Relaxed crystal structures

HfVSi (P4/nmm), relaxed in r2SCAN:
{"group": "P4/nmm", "origin": 2, "cell": {"a": 3.645, "c": 7.152}, "sites": [["Hf", "2c", 0.25, 0.25, 0.3608], ["V", "2a", 0.75, 0.25, 0], ["Si", "2c", 0.25, 0.25, 0.7529]]}

HfIrSi (Pnma), relaxed in r2SCAN:
{"group": "Pnma", "cell": {"a": 6.482, "b": 3.937, "c": 7.376}, "sites": [["Hf", "4c", 0.0193, 0.25, 0.6814], ["Ir", "4c", 0.1533, 0.25, 0.0655], ["Si", "4c", 0.777, 0.25, 0.1194]]}

NbIrSi (Pnma), relaxed in r2SCAN:
{"group": "Pnma", "cell": {"a": 6.436, "b": 3.788, "c": 7.283}, "sites": [["Nb", "4c", 0.0237, 0.25, 0.6719], ["Ir", "4c", 0.1453, 0.25, 0.064], ["Si", "4c", 0.7703, 0.25, 0.1243]]}

NbOsSi (Pnma), relaxed in r2SCAN:
{"group": "Pnma", "cell": {"a": 6.32, "b": 3.895, "c": 7.269}, "sites": [["Nb", "4c", 0.0189, 0.25, 0.6802], ["Os", "4c", 0.1545, 0.25, 0.0605], ["Si", "4c", 0.7767, 0.25, 0.1239]]}

WOsSi (Pnma), relaxed in r2SCAN:
{"group": "Pnma", "cell": {"a": 6.105, "b": 3.932, "c": 7.066}, "sites": [["W", "4c", 0.0153, 0.25, 0.6831], ["Os", "4c", 0.1467, 0.25, 0.0653], ["Si", "4c", 0.761, 0.25, 0.1162]]}

VIrSi (Pnma), no spin, relaxed in r2SCAN:
{"group": "Pnma", "cell": {"a": 6.185, "b": 3.724, "c": 7.104}, "sites": [["V", "4c", 0.0251, 0.25, 0.6714], ["Ir", "4c", 0.1499, 0.25, 0.0637], ["Si", "4c", 0.7639, 0.25, 0.1249]]}

HfOsSi (Pnma), relaxed in r2SCAN:
{"group": "Pnma", "cell": {"a": 6.352, "b": 4.047, "c": 7.394}, "sites": [["Hf", "4c", 0.0123, 0.25, 0.6844], ["Os", "4c", 0.1638, 0.25, 0.0569], ["Si", "4c", 0.7879, 0.25, 0.1234]]}

HfOsSi (Ima2), relaxed in r2SCAN:
{"group": "Ima2", "cell": {"a": 7.383, "b": 11.43, "c": 6.634}, "sites": [["Hf", "4b", 0.25, -0.0032, 0.665], ["Hf", "4b", 0.25, 0.3024, 0.5431], ["Hf", "4b", 0.25, 0.7201, 0.5205], ["Os", "4a", 0, 0, -0.0013], ["Os", "8c", 0.027, 0.1243, 0.3698], ["Si", "8c", 0.0063, 0.3326, 0.2438], ["Si", "4b", 0.25, 0.9748, 0.2538]]}
